Relaxed structures: Hf3Si

The outermost plane of Hf on both faces of a (111) film of Hf3Si was replaced by Ti, Ni or Nb. The film has 12 atoms in its cell. They relaxed, at the in-plane lattice that an earlier step gave it.

A (111) film of Hf3Si, about 7 Å thick, relaxed in PBEsol:
12
Lattice="5.9679 0 0 -2.9839 5.1683 0 0 0 17.8729" pbc="T T F"
Si 2.984 1.723 6.516
Hf 0 1.759 6.571
Hf -1.461 4.289 6.571
Hf 1.461 4.289 6.571
Hf 1.492 0.861 8.936
Hf 4.476 0.861 8.936
Si 0 3.446 8.936
Hf 2.984 3.446 8.936
Hf -1.461 2.602 11.302
Hf 1.461 2.602 11.302
Hf 0 5.132 11.302
Si 0 0 11.357

A (111) film of Hf3Si, about 7 Å thick, relaxed in r2SCAN:
12
Lattice="5.9679 0 0 -2.9839 5.1683 0 0 0 17.8729" pbc="T T F"
Si 2.984 1.723 6.495
Hf 0 1.752 6.534
Hf -1.467 4.292 6.534
Hf 1.467 4.292 6.534
Hf 1.492 0.861 8.936
Hf 4.476 0.861 8.936
Si 0 3.446 8.936
Hf 2.984 3.446 8.936
Hf -1.467 2.599 11.339
Hf 1.467 2.599 11.339
Hf 0 5.139 11.339
Si 0 0 11.378

A (111) film of Hf3Si, about 7 Å thick, with Ti for the outermost Hf, spin-polarized, relaxed in PBEsol:
12
Lattice="5.9679 0 0 -2.9839 5.1683 0 0 0 17.8409" pbc="T T F"
Si 2.984 1.723 6.588
Ti 0 1.856 6.738
Ti -1.376 4.24 6.738
Ti 1.376 4.24 6.738
Hf 1.492 0.861 8.92
Hf 4.476 0.861 8.92
Si 0 3.446 8.92
Hf 2.984 3.446 8.92
Ti -1.376 2.651 11.103
Ti 1.376 2.651 11.103
Ti 0 5.035 11.103
Si 0 0 11.253

A (111) film of Hf3Si, about 7 Å thick, with Ti for the outermost Hf, spin-polarized, relaxed in r2SCAN (doubtful):
12
Lattice="5.9679 0 0 -2.9839 5.1683 0 0 0 17.8409" pbc="T T F"
Si 2.984 1.723 6.604
Ti 0 1.842 6.62
Ti -1.389 4.247 6.62
Ti 1.389 4.247 6.62
Hf 1.492 0.861 8.92
Hf 4.476 0.861 8.92
Si 0 3.446 8.92
Hf 2.984 3.446 8.92
Si 0 0 11.237
Ti -1.389 2.644 11.221
Ti 1.389 2.644 11.221
Ti 0 5.049 11.221

A (111) film of Hf3Si, about 7 Å thick, with Ni for the outermost Hf, relaxed in PBEsol:
12
Lattice="5.9679 0 0 -2.9839 5.1683 0 0 0 17.8409" pbc="T T F"
Si 2.984 1.723 6.787
Ni 0 1.906 7.176
Ni -1.333 4.215 7.176
Ni 1.333 4.215 7.176
Hf 1.492 0.861 8.92
Hf 4.476 0.861 8.92
Si 0 3.446 8.92
Hf 2.984 3.446 8.92
Ni -1.333 2.676 10.665
Ni 1.333 2.676 10.665
Ni 0 4.985 10.665
Si 0 0 11.054

A (111) film of Hf3Si, about 7 Å thick, with Ni for the outermost Hf, relaxed in r2SCAN:
12
Lattice="5.9679 0 0 -2.9839 5.1683 0 0 0 17.8409" pbc="T T F"
Si 2.984 1.723 6.768
Ni 0 1.9 7.169
Ni -1.338 4.218 7.169
Ni 1.338 4.218 7.169
Hf 1.492 0.861 8.92
Hf 4.476 0.861 8.92
Si 0 3.446 8.92
Hf 2.984 3.446 8.92
Ni -1.338 2.673 10.672
Ni 1.338 2.673 10.672
Ni 0 4.991 10.672
Si 0 0 11.073

A (111) film of Hf3Si, about 7 Å thick, with Nb for the outermost Hf, relaxed in PBEsol:
12
Lattice="5.9679 0 0 -2.9839 5.1683 0 0 0 17.8409" pbc="T T F"
Si 2.984 1.723 6.541
Nb 0 1.857 6.666
Nb -1.375 4.24 6.666
Nb 1.375 4.24 6.666
Hf 1.492 0.861 8.92
Hf 4.476 0.861 8.92
Si 0 3.446 8.92
Hf 2.984 3.446 8.92
Nb -1.375 2.651 11.175
Nb 1.375 2.651 11.175
Nb 0 5.034 11.175
Si 0 0 11.3

A (111) film of Hf3Si, about 7 Å thick, with Nb for the outermost Hf, relaxed in r2SCAN:
12
Lattice="5.9679 0 0 -2.9839 5.1683 0 0 0 17.8409" pbc="T T F"
Si 2.984 1.723 6.513
Nb 0 1.862 6.634
Nb -1.372 4.237 6.634
Nb 1.372 4.237 6.634
Hf 1.492 0.861 8.92
Hf 4.476 0.861 8.92
Si 0 3.446 8.92
Hf 2.984 3.446 8.92
Nb -1.372 2.654 11.207
Nb 1.372 2.654 11.207
Nb 0 5.029 11.207
Si 0 0 11.328
